Relaxed surfaces of NaMg6O12Sn2RbK2 (C2/m)

Miller indices refer to the conventional cell with roughly a = 5.4 Å, b = 9.3 Å, c = 11.3 Å, beta = 99.3°. A slab's termination, or an adsorbate's site, needn't be the most stable one. Unless it was free, the lattice is the bulk crystal's, which may come from another functional.

A (001) slab (4 K, 12 Mg, 2 Na, 24 O, 2 Rb and 4 Sn atoms), relaxed in r2SCAN+rVV10:
48
Lattice="5.4329 0 0 0 9.2603 0 0 0 27.0075" pbc="T T F"
Rb 1.217 4.371 8.121
K 4.354 1.457 8.271
K 0.85 7.746 8.252
O 5.39 3.061 9.945
O 0.009 6.111 9.886
O 2.662 7.745 9.908
O 2.683 1.531 9.972
O 5.418 9.258 10.041
O 2.706 4.611 10.087
Sn 4.512 4.615 10.948
Mg 4.455 7.681 10.889
Sn 1.802 0.004 10.975
Mg 1.791 3.046 10.987
Mg 1.804 6.182 10.976
Mg 4.512 1.525 11.097
O 3.47 0.003 12.249
O 0.735 4.623 12.232
O 3.742 6.245 12.212
O 1.034 7.652 12.238
O 0.994 1.592 12.255
O 3.727 3.022 12.263
Mg 2.712 1.563 13.51
Mg 0.004 3.067 13.498
Na 2.714 4.656 13.485
Mg 5.426 6.204 13.491
Mg 2.723 7.687 13.516
Na 0.002 9.234 13.522
O 4.422 1.608 14.745
O 1.981 0.007 14.776
O 1.722 3.038 14.753
O 4.68 4.627 14.759
O 1.682 6.238 14.77
O 4.408 7.645 14.796
Mg 3.638 3.105 15.91
Mg 0.926 1.584 16.021
Sn 0.915 4.626 16.033
Mg 0.912 7.708 16.031
Sn 3.637 0.015 16.06
Mg 3.695 6.21 16.119
O 0.01 0.019 16.92
O 0.034 3.1 17.035
O 2.732 4.633 16.966
O 2.76 1.569 17.063
O 0.055 6.145 17.1
O 2.708 7.78 17.121
K 3.795 3.173 18.736
K 1.867 6.144 18.755
Rb 1.5 0.259 18.887

A (13-3) slab (10 K, 30 Mg, 5 Na, 60 O, 5 Rb and 10 Sn atoms), relaxed in r2SCAN+rVV10:
120
Lattice="9.3728 0 0 3.2187 13.212 0 0 0 25.6644" pbc="T T F"
Rb 11.035 8.043 7.452
K 4.812 7.874 7.9
K 7.895 8.015 7.853
O 6.239 10.311 7.869
O 3.217 10.395 7.894
O 9.397 10.172 7.975
Na 4.715 1.412 8.127
Mg 7.905 11.447 8.247
Mg 10.889 11.443 8.278
Sn 4.754 11.624 8.281
O 6.2 13.104 8.299
O 0.162 0.079 8.393
O 9.351 2.967 8.352
O 9.659 13.131 8.365
Mg 7.912 1.377 8.486
Mg 1.667 1.493 8.535
O 3.064 3.006 8.519
O 6.462 2.991 8.488
O 6.364 5.756 8.456
Mg 4.721 4.4 8.568
Sn 7.901 4.44 8.609
Mg 1.678 4.46 8.611
O 9.442 5.745 8.556
O 3.234 5.828 8.584
O 4.771 11.654 10.313
O 7.936 11.723 10.274
O 11.042 11.677 10.29
Rb 6.385 9.441 10.434
K 9.529 9.414 10.44
K 3.214 9.464 10.45
Mg 3.243 12.995 10.518
Mg 6.37 13.007 10.504
Sn 9.489 13.021 10.472
O 7.76 1.324 10.552
O 1.747 1.371 10.61
O 4.814 1.418 10.639
Mg 3.249 2.852 10.602
O 4.74 4.397 10.585
Mg 6.294 2.868 10.685
Na 9.453 2.885 10.676
O 7.755 4.421 10.672
O 1.765 4.504 10.708
Sn 3.238 6.004 10.655
Mg 6.361 5.99 10.676
Mg 9.527 6.064 10.66
O 4.799 7.268 10.835
O 7.94 7.3 10.834
O 11.097 7.352 10.797
O 9.5 13.124 12.534
O 6.381 13.14 12.571
O 3.308 13.21 12.557
O 3.1 2.786 12.748
Mg 4.749 1.233 12.754
Mg 7.856 1.233 12.77
Sn 1.64 1.283 12.767
O 6.468 2.804 12.826
Mg 7.941 4.334 12.828
Mg 1.656 4.386 12.837
Na 4.798 4.36 12.832
O 9.434 5.839 12.75
O 3.129 5.915 12.838
K 4.867 10.953 12.823
K 7.948 10.978 12.842
Rb 11.094 10.966 12.832
O 9.536 2.88 12.914
O 6.496 5.933 12.917
Sn 7.956 7.437 12.897
Mg 4.847 7.486 12.91
Mg 11.114 7.486 12.894
O 9.507 8.721 13.107
O 3.315 8.807 13.13
O 6.435 8.791 13.093
O 1.657 1.42 14.831
O 4.797 1.451 14.829
O 7.873 1.367 14.867
Mg 3.236 2.73 14.988
Sn 6.358 2.715 15.01
Mg 9.443 2.656 15.004
O 7.832 4.216 14.957
O 1.842 4.298 14.992
Na 9.516 5.834 14.989
Mg 3.302 5.852 14.979
O 4.783 7.302 15.026
O 4.857 4.322 15.08
Mg 6.348 5.868 15.062
O 7.85 7.348 15.054
O 1.837 7.395 15.112
Mg 9.573 8.936 15.146
Sn 3.327 8.911 15.193
Mg 6.445 8.925 15.16
K 3.287 12.518 15.224
Rb 6.431 12.491 15.23
K 9.601 12.467 15.214
O 4.88 10.208 15.391
O 8.045 10.277 15.352
O 11.146 10.255 15.374
O 6.363 2.891 17.081
O 9.527 2.975 17.108
Sn 1.695 4.279 17.055
Mg 4.875 4.32 17.097
Mg 7.918 4.26 17.053
O 6.533 5.714 17.146
Mg 7.93 7.227 17.13
O 3.233 2.963 17.208
O 3.135 5.728 17.176
Mg 11.057 7.343 17.178
O 9.619 5.752 17.312
O 9.435 8.64 17.271
O 3.156 8.8 17.299
O 6.615 8.827 17.365
Sn 8.061 10.308 17.384
Mg 4.911 10.484 17.417
Mg 11.299 10.488 17.386
Na 4.882 7.308 17.537
O 3.418 11.76 17.689
K 1.702 0.704 17.811
K 4.784 0.846 17.764
O 9.599 11.537 17.771
O 6.576 11.62 17.795
Rb 7.935 0.676 18.213

A (001) slab (8 K, 24 Mg, 4 Na, 48 O, 4 Rb and 8 Sn atoms), relaxed in r2SCAN+rVV10 with the first 54 atoms held:
96
Lattice="5.4329 0 0 0 9.2603 0 0 0 38.1151" pbc="T T F"
Na 0 0 13.504
Mg 2.716 1.583 13.504
Mg 0 3.047 13.504
Na 2.716 4.63 13.504
Mg 0 6.213 13.504
Mg 2.716 7.677 13.504
O 1.963 0 14.769
O 4.422 1.605 14.757
O 1.706 3.025 14.757
O 4.679 4.63 14.769
O 1.706 6.236 14.757
O 4.422 7.655 14.757
Sn 3.647 0 16.01
Mg 0.95 1.551 16.04
Mg 3.666 3.079 16.04
Sn 0.931 4.63 16.01
Mg 3.666 6.182 16.04
Mg 0.95 7.709 16.04
O 5.431 0 16.987
O 2.714 4.63 16.987
O 2.769 1.539 17.059
O 0.052 3.091 17.059
O 0.052 6.169 17.059
O 2.769 7.721 17.059
Rb 1.808 0 19.058
K 4.525 1.563 19.058
K 1.808 3.067 19.058
Rb 4.525 4.63 19.058
K 1.808 6.193 19.058
K 4.525 7.697 19.058
O 3.618 0 21.129
O 0.847 1.539 21.056
O 3.564 3.091 21.056
O 0.902 4.63 21.129
O 3.564 6.169 21.056
O 0.847 7.721 21.056
Sn 5.402 0 22.105
Mg 2.666 1.551 22.075
Mg 5.383 3.079 22.075
Sn 2.686 4.63 22.105
Mg 5.383 6.182 22.075
Mg 2.666 7.709 22.075
O 1.653 0 23.346
O 4.37 4.63 23.346
O 4.627 1.605 23.358
O 1.91 3.025 23.358
O 1.91 6.236 23.358
O 4.627 7.655 23.358
Na 3.616 0 24.611
Mg 0.9 1.583 24.611
Mg 3.616 3.047 24.611
Na 0.9 4.63 24.611
Mg 3.616 6.213 24.611
Mg 0.9 7.677 24.611
Rb 1.217 4.374 8.123
K 4.356 1.459 8.266
K 0.848 7.743 8.254
O 5.387 3.063 9.945
O 0.008 6.11 9.891
O 2.663 7.745 9.908
O 2.681 1.533 9.966
O 5.418 9.259 10.039
O 2.706 4.61 10.092
Mg 4.458 7.679 10.892
Sn 1.803 0.005 10.97
Mg 1.787 3.048 10.985
Sn 4.511 4.617 10.955
Mg 1.803 6.18 10.98
Mg 4.51 1.528 11.088
O 3.466 0.008 12.247
O 0.994 1.597 12.249
O 0.733 4.621 12.239
O 3.738 6.24 12.216
O 1.03 7.655 12.233
O 3.727 3.015 12.266
O 2.605 1.615 25.849
O 0.167 0.009 25.876
O 5.339 3.034 25.866
O 2.866 4.622 25.868
O 5.302 6.236 25.882
O 2.595 7.651 25.899
Mg 1.822 3.102 27.027
Mg 4.546 1.582 27.13
Sn 4.53 4.625 27.145
Mg 4.53 7.711 27.135
Sn 1.821 0.013 27.16
Mg 1.874 6.211 27.223
O 3.627 0.02 28.023
O 3.651 3.097 28.149
O 0.915 4.632 28.076
O 0.946 1.567 28.17
O 3.669 6.146 28.207
O 0.891 7.78 28.224
K 1.977 3.171 29.849
K 0.052 6.148 29.861
Rb 5.116 0.256 29.993
